Relaxed surfaces of BeNi2Si2 (P4/mmm)

Miller indices refer to the conventional cell with roughly a = 2.7 Å, c = 7.7 Å. A slab's termination, or an adsorbate's site, needn't be the most stable one. Unless it was free, the lattice is the bulk crystal's, which may come from another functional.

A (110) slab with H added as an adsorbate (Be8HNi16Si16), relaxed in RPBE with the first 20 atoms held:
41
Lattice="-7.8618 0 0 -3.9309 -7.5883 0 0 0 19.8763" pbc="T T F"
Si -7.862 -5.045 5.664
Si -3.931 -5.045 5.664
Si -7.862 -2.543 5.664
Si -3.931 -2.543 5.664
Ni -9.827 -6.311 5.847
Ni -5.896 -6.311 5.847
Ni -5.896 -1.278 5.847
Ni -1.965 -1.278 5.847
Be -3.931 0 5.771
Be 0 0 5.771
Si -9.827 -4.953 7.627
Si -5.896 -4.953 7.627
Si -5.896 -2.635 7.627
Si -1.965 -2.635 7.627
Be -5.896 0 7.665
Be -1.965 0 7.665
Ni -7.862 -6.26 7.796
Ni -3.931 -6.26 7.796
Ni -7.862 -1.328 7.796
Ni -3.931 -1.328 7.796
Ni -9.821 -6.268 9.583
Ni -5.905 -6.26 9.589
Ni -5.89 -1.321 9.583
Ni -1.974 -1.328 9.589
Si -7.864 -4.956 9.749
Si -3.933 -2.632 9.749
Be -3.926 0 9.684
Be -0.003 0 9.709
Si -3.933 -4.95 9.754
Si -7.864 -2.638 9.754
Ni -3.897 -6.309 11.534
Ni -7.828 -1.28 11.534
Ni -7.841 -6.309 11.561
Ni -3.911 -1.28 11.561
Be -5.883 0 11.607
Be -1.901 0 11.567
Si -5.864 -5.056 11.722
Si -9.828 -5.002 11.675
Si -5.897 -2.587 11.675
Si -1.933 -2.532 11.722
H -4.449 0 12.501

A (110) slab with H added as an adsorbate (Be8HNi16Si16), relaxed in RPBE with the first 20 atoms held:
41
Lattice="-7.8618 0 0 -3.9309 -7.5883 0 0 0 19.8763" pbc="T T F"
Si -7.862 -5.045 5.664
Si -3.931 -5.045 5.664
Si -7.862 -2.543 5.664
Si -3.931 -2.543 5.664
Ni -9.827 -6.311 5.847
Ni -5.896 -6.311 5.847
Ni -5.896 -1.278 5.847
Ni -1.965 -1.278 5.847
Be -3.931 0 5.771
Be 0 0 5.771
Si -9.827 -4.953 7.627
Si -5.896 -4.953 7.627
Si -5.896 -2.635 7.627
Si -1.965 -2.635 7.627
Be -5.896 0 7.665
Be -1.965 0 7.665
Ni -7.862 -6.26 7.796
Ni -3.931 -6.26 7.796
Ni -7.862 -1.328 7.796
Ni -3.931 -1.328 7.796
Ni -5.864 -6.266 9.589
Ni -9.815 -6.233 9.615
Ni -5.894 -1.333 9.566
Ni -1.963 -1.334 9.58
Be -11.774 -7.58 9.738
Si -7.804 -4.95 9.704
Si -3.915 -4.949 9.743
Be -3.921 -0.007 9.707
Si -7.858 -2.629 9.76
Si -3.932 -2.631 9.755
Ni -7.878 -6.297 11.506
Ni -7.852 -1.274 11.54
Ni -3.921 -1.274 11.538
Be -5.882 -0.04 11.538
Be -5.892 -7.578 11.59
Ni -3.944 -6.264 11.592
Si -9.791 -4.99 11.705
Si -5.936 -5.033 11.695
Si -5.887 -2.535 11.721
Si -1.96 -2.519 11.724
H -3.117 -5.468 12.768

A (110) slab with H added as an adsorbate (Be8HNi16Si16), relaxed in RPBE with the first 20 atoms held:
41
Lattice="-7.8618 0 0 -3.9309 -7.5883 0 0 0 19.8763" pbc="T T F"
Si -7.862 -5.045 5.664
Si -3.931 -5.045 5.664
Si -7.862 -2.543 5.664
Si -3.931 -2.543 5.664
Ni -9.827 -6.311 5.847
Ni -5.896 -6.311 5.847
Ni -5.896 -1.278 5.847
Ni -1.965 -1.278 5.847
Be -3.931 0 5.771
Be 0 0 5.771
Si -9.827 -4.953 7.627
Si -5.896 -4.953 7.627
Si -5.896 -2.635 7.627
Si -1.965 -2.635 7.627
Be -5.896 0 7.665
Be -1.965 0 7.665
Ni -7.862 -6.26 7.796
Ni -3.931 -6.26 7.796
Ni -7.862 -1.328 7.796
Ni -3.931 -1.328 7.796
Ni -9.841 -6.244 9.603
Ni -5.882 -6.244 9.603
Ni -5.896 -1.333 9.576
Ni -1.965 -1.333 9.576
Be -7.862 -7.587 9.72
Be -3.931 -7.582 9.725
Si -7.862 -4.956 9.72
Si -3.931 -4.943 9.707
Si -7.862 -2.633 9.763
Si -3.931 -2.626 9.762
Ni -7.862 -6.296 11.535
Ni -7.862 -1.266 11.534
Ni -3.931 -1.271 11.544
Ni -3.931 -6.238 11.587
Be -5.894 -0.003 11.582
Be -1.967 -0.003 11.582
Si -9.803 -5.02 11.716
Si -5.92 -5.02 11.716
Si -5.893 -2.529 11.721
Si -1.969 -2.529 11.721
H -3.931 -5.1 12.607

A (110) slab with CO added as an adsorbate (Be8CNi16OSi16), relaxed in RPBE with the first 20 atoms held:
42
Lattice="-7.8618 0 0 -3.9309 -7.5883 0 0 0 19.8763" pbc="T T F"
Si -7.862 -5.045 5.664
Si -3.931 -5.045 5.664
Si -7.862 -2.543 5.664
Si -3.931 -2.543 5.664
Ni -9.827 -6.311 5.847
Ni -5.896 -6.311 5.847
Ni -5.896 -1.278 5.847
Ni -1.965 -1.278 5.847
Be -3.931 0 5.771
Be 0 0 5.771
Si -9.827 -4.953 7.627
Si -5.896 -4.953 7.627
Si -5.896 -2.635 7.627
Si -1.965 -2.635 7.627
Be -5.896 0 7.665
Be -1.965 0 7.665
Ni -7.862 -6.26 7.796
Ni -3.931 -6.26 7.796
Ni -7.862 -1.328 7.796
Ni -3.931 -1.328 7.796
Ni -9.845 -6.256 9.582
Ni -5.878 -6.256 9.582
Ni -5.914 -1.332 9.582
Ni -1.947 -1.332 9.582
Si -7.862 -4.948 9.746
Si -3.931 -2.639 9.747
Be -3.931 0 9.712
Be 0 0 9.702
Si -3.931 -4.962 9.773
Si -7.862 -2.625 9.774
Be -9.737 -7.587 11.521
Ni -7.862 -6.299 11.529
Ni -3.931 -1.288 11.53
Be -2.055 0.001 11.52
Ni -3.931 -6.346 11.659
Si -9.811 -5.026 11.696
Si -5.912 -5.026 11.697
Si -5.88 -2.56 11.697
Si -1.982 -2.56 11.698
Ni -7.862 -1.24 11.66
C -3.936 -7.586 13.122
O -3.937 -7.587 14.299
